Relaxed structures: F-43m TaRuSb(110) on Fddd Sc2Se3(001)

3 cells of TaRuSb(110) on 2 of Sc2Se3(001), with [1-1-2] along [100]; the film is strained by +2.2% and +1.9% in the plane and −2.0% along its normal. The learned potential PET-MAD placed the film on the substrate, for up to three pairs of terminations. DFT then relaxed up to 6 Å on each side of the interface, with the rest of the substrate held and the rest of the film rigid, and the same atoms of each slab alone.

The interface (33 Ru, 33 Sb, 32 Sc, 48 Se and 33 Ta atoms), relaxed in r2SCAN+rVV10:
179
Lattice="-4.448 6.2713 0 -8.8421 -6.2713 0 0 0 60.48" pbc="T T F"
Se -8.993 -1.657 7.887
Se -2.348 -1.657 7.887
Se -10.946 1.654 7.889
Se -4.301 1.654 7.889
Sc -4.424 -3.13 8.26
Sc -2.227 3.141 8.26
Sc -7.746 -3.133 9.745
Sc -5.549 3.138 9.745
Sc -9.968 0.005 9.755
Sc -3.323 0.005 9.755
Se -12.201 -1.516 9.897
Se -5.556 -1.516 9.897
Se -7.738 1.521 9.895
Se -1.093 1.521 9.895
Se -6.617 -4.666 11.705
Se -8.868 -1.605 11.705
Se -4.42 1.606 11.705
Se -6.671 4.666 11.705
Sc -4.422 -3.135 11.797
Sc -2.225 3.136 11.797
Se -9.957 -4.668 13.677
Sc -7.744 -3.136 13.653
Se -5.53 -1.603 13.677
Se -7.76 1.603 13.677
Sc -5.547 3.136 13.653
Se -3.333 4.668 13.677
Sc -6.645 0 15.536
Sc 0 0 15.536
Se -6.643 -4.688 15.563
Sc -4.421 -3.136 15.59
Se -8.845 -1.583 15.563
Se -4.446 1.583 15.563
Sc -2.224 3.136 15.59
Se -6.648 4.688 15.563
Se -9.921 -4.718 17.45
Se -5.566 -1.554 17.45
Se -7.724 1.554 17.45
Se -3.369 4.718 17.45
Sc -7.744 -3.136 17.473
Sc -5.547 3.136 17.473
Se -6.664 -4.689 19.427
Se -8.823 -1.582 19.427
Sc -6.645 0 19.404
Sc 0 0 19.404
Se -4.467 1.582 19.427
Se -6.626 4.689 19.427
Sc -7.744 -3.136 21.341
Se -5.544 -1.552 21.314
Sc -9.968 0 21.287
Sc -3.323 0 21.287
Se -7.746 1.552 21.314
Se -1.101 1.552 21.314
Sc -5.547 3.136 21.341
Se -3.347 4.719 21.314
Se -8.858 -1.532 23.201
Se -2.213 -1.532 23.201
Sc -6.645 0 23.224
Sc 0 0 23.224
Se -11.077 1.532 23.201
Se -4.432 1.532 23.201
Sc -9.985 -0.001 25.115
Se -7.775 1.559 25.147
Se -12.171 -1.544 25.174
Se -5.564 -1.509 25.169
Sc -3.317 0.009 25.162
Se -1.093 1.474 25.194
Sc -4.471 -3.11 26.948
Se -6.664 -4.706 27.011
Sc -11.028 -3.133 27.008
Se -8.834 -1.548 27.021
Sc -6.697 0.041 27.045
Se -4.483 1.597 26.995
Sc -4.451 6.177 27.145
Se -2.324 -1.483 27.152
Sc -9.916 0.076 28.79
Se -9.824 -4.55 28.886
Se -7.753 1.792 28.894
Se -3.312 4.453 28.944
Se -5.67 -1.749 29.011
Sc -3.558 0.15 28.977
Ta -2.189 2.983 31.017
Ru -8.642 -4.711 31.203
Ta -6.44 -3.29 31.173
Sb -1.966 -0.274 31.285
Sb -10.91 -0.035 31.339
Ru -8.653 1.452 31.282
Ta -6.422 2.922 31.257
Sb -6.394 0.012 31.423
Ru -4.2 1.441 31.365
Sb -8.726 -3.246 33.295
Ru -6.465 -1.791 33.313
Ru -10.911 -1.729 33.341
Ta -13.109 -0.114 33.299
Ta -8.7 -0.176 33.355
Ta -4.188 -0.205 33.377
Sb -8.693 2.991 33.371
Sb -4.224 3.033 33.402
Ru -6.468 4.445 33.387
Ru -8.665 -4.875 35.449
Ta -10.873 -3.317 35.462
Ta -6.466 -3.331 35.465
Sb -10.913 -0.153 35.483
Sb -6.464 -0.168 35.471
Sb -2.012 -0.156 35.486
Ru -8.694 1.359 35.481
Ru -4.241 1.358 35.487
Ta -6.466 2.915 35.493
Sb -8.67 -3.295 37.6
Ru -10.886 -1.769 37.6
Ru -6.456 -1.769 37.6
Ta -13.106 -0.197 37.6
Ta -8.676 -0.197 37.6
Ta -4.246 -0.197 37.6
Sb -8.688 2.977 37.6
Sb -4.258 2.977 37.6
Ru -6.474 4.503 37.6
Ru -8.662 -4.904 39.727
Ta -10.882 -3.333 39.727
Ta -6.452 -3.333 39.727
Sb -10.894 -0.159 39.727
Sb -6.464 -0.159 39.727
Sb -2.034 -0.159 39.727
Ru -8.68 1.367 39.727
Ru -4.25 1.367 39.727
Ta -6.47 2.938 39.727
Sb -8.67 -3.295 41.853
Ru -10.886 -1.769 41.853
Ru -6.456 -1.769 41.853
Ta -13.106 -0.197 41.854
Ta -8.676 -0.197 41.854
Ta -4.246 -0.197 41.854
Sb -8.688 2.977 41.853
Sb -4.258 2.977 41.853
Ru -6.474 4.503 41.853
Ru -8.662 -4.904 43.98
Ta -10.882 -3.333 43.98
Ta -6.452 -3.333 43.98
Sb -10.894 -0.159 43.98
Sb -6.464 -0.159 43.98
Sb -2.034 -0.159 43.98
Ru -8.68 1.367 43.98
Ru -4.25 1.367 43.98
Ta -6.47 2.938 43.98
Sb -8.67 -3.295 46.107
Ru -10.886 -1.769 46.107
Ru -6.456 -1.769 46.107
Ta -13.106 -0.197 46.107
Ta -8.676 -0.197 46.107
Ta -4.246 -0.197 46.107
Sb -8.688 2.977 46.107
Sb -4.258 2.977 46.107
Ru -6.474 4.503 46.107
Ru -8.663 -4.902 48.212
Ta -10.881 -3.35 48.197
Ta -6.451 -3.35 48.197
Sb -10.895 -0.164 48.249
Sb -6.465 -0.164 48.249
Sb -2.034 -0.164 48.249
Ru -8.681 1.369 48.212
Ru -4.251 1.369 48.212
Ta -6.469 2.921 48.197
Sb -8.67 -3.27 50.289
Sb -8.688 3.001 50.289
Sb -4.258 3.001 50.289
Ru -10.887 -1.814 50.357
Ru -6.457 -1.814 50.357
Ta -13.105 -0.17 50.419
Ta -8.675 -0.17 50.419
Ta -4.245 -0.17 50.419
Ru -6.474 4.457 50.357
Ru -8.658 -4.848 52.334
Ta -10.88 -3.341 52.34
Ta -6.45 -3.341 52.34
Ru -8.676 1.423 52.334
Ru -4.246 1.423 52.334
Ta -6.468 2.93 52.34
Sb -10.893 -0.256 52.647
Sb -6.463 -0.256 52.647
Sb -2.033 -0.256 52.647

The strained slab of F-43m TaRuSb(110) alone (33 Ru, 33 Sb and 33 Ta atoms), relaxed in r2SCAN+rVV10:
99
Lattice="-4.448 6.2713 0 -8.8421 -6.2713 0 0 0 35.84" pbc="T T F"
Sb -10.928 -0.336 7.085
Sb -6.498 -0.336 7.085
Sb -2.067 -0.336 7.085
Ru -8.695 -4.852 7.426
Ta -6.48 -3.365 7.444
Ru -8.713 1.42 7.426
Ru -4.283 1.42 7.426
Ta -6.497 2.906 7.444
Ta -2.067 2.906 7.444
Ta -13.138 -0.147 9.342
Ta -8.708 -0.147 9.342
Ta -4.278 -0.147 9.342
Ru -10.921 -1.806 9.407
Ru -6.49 -1.806 9.407
Ru -6.508 4.465 9.407
Sb -8.701 -3.264 9.47
Sb -8.719 3.008 9.47
Sb -4.289 3.008 9.47
Sb -10.926 -0.159 11.525
Sb -6.496 -0.159 11.525
Sb -2.066 -0.159 11.525
Ru -8.695 -4.9 11.554
Ta -10.911 -3.344 11.56
Ta -6.481 -3.344 11.56
Ru -8.713 1.372 11.554
Ru -4.283 1.372 11.554
Ta -6.499 2.927 11.56
Sb -8.701 -3.293 13.668
Ru -10.917 -1.767 13.668
Ru -6.487 -1.767 13.668
Ta -13.137 -0.196 13.668
Ta -8.707 -0.196 13.668
Ta -4.277 -0.196 13.668
Sb -8.719 2.979 13.668
Sb -4.289 2.979 13.668
Ru -6.505 4.504 13.668
Ru -8.693 -4.903 15.794
Ta -10.913 -3.331 15.795
Ta -6.483 -3.331 15.795
Sb -10.925 -0.157 15.794
Sb -6.495 -0.157 15.794
Sb -2.065 -0.157 15.794
Ru -8.711 1.369 15.794
Ru -4.281 1.368 15.794
Ta -6.501 2.94 15.795
Sb -8.701 -3.293 17.921
Ru -10.917 -1.767 17.921
Ru -6.487 -1.767 17.921
Ta -13.137 -0.196 17.921
Ta -8.707 -0.196 17.921
Ta -4.277 -0.196 17.921
Sb -8.719 2.979 17.921
Sb -4.289 2.979 17.921
Ru -6.505 4.504 17.921
Ru -8.693 -4.903 20.048
Ta -10.913 -3.331 20.048
Ta -6.483 -3.331 20.048
Sb -10.925 -0.157 20.047
Sb -6.495 -0.157 20.047
Sb -2.065 -0.157 20.047
Ru -8.711 1.369 20.048
Ru -4.281 1.368 20.048
Ta -6.501 2.94 20.048
Sb -8.701 -3.293 22.174
Ru -10.917 -1.767 22.174
Ru -6.487 -1.767 22.174
Ta -13.137 -0.196 22.174
Ta -8.707 -0.196 22.174
Ta -4.277 -0.196 22.174
Sb -8.719 2.979 22.174
Sb -4.289 2.979 22.174
Ru -6.505 4.504 22.174
Ru -8.693 -4.901 24.279
Ta -10.912 -3.348 24.265
Ta -6.482 -3.348 24.265
Sb -10.925 -0.162 24.317
Sb -6.495 -0.162 24.317
Sb -2.065 -0.162 24.317
Ru -8.711 1.371 24.279
Ru -4.281 1.371 24.279
Ta -6.5 2.923 24.265
Sb -8.701 -3.268 26.357
Ru -10.917 -1.813 26.424
Ru -6.487 -1.813 26.424
Sb -8.719 3.003 26.357
Sb -4.289 3.003 26.357
Ru -6.505 4.459 26.424
Ta -13.136 -0.169 26.486
Ta -8.706 -0.169 26.486
Ta -4.276 -0.169 26.486
Ru -8.689 -4.846 28.401
Ta -10.911 -3.339 28.407
Ta -6.481 -3.339 28.407
Ru -8.707 1.425 28.401
Ru -4.277 1.425 28.401
Ta -6.499 2.932 28.407
Sb -10.923 -0.255 28.714
Sb -6.493 -0.255 28.714
Sb -2.063 -0.255 28.714
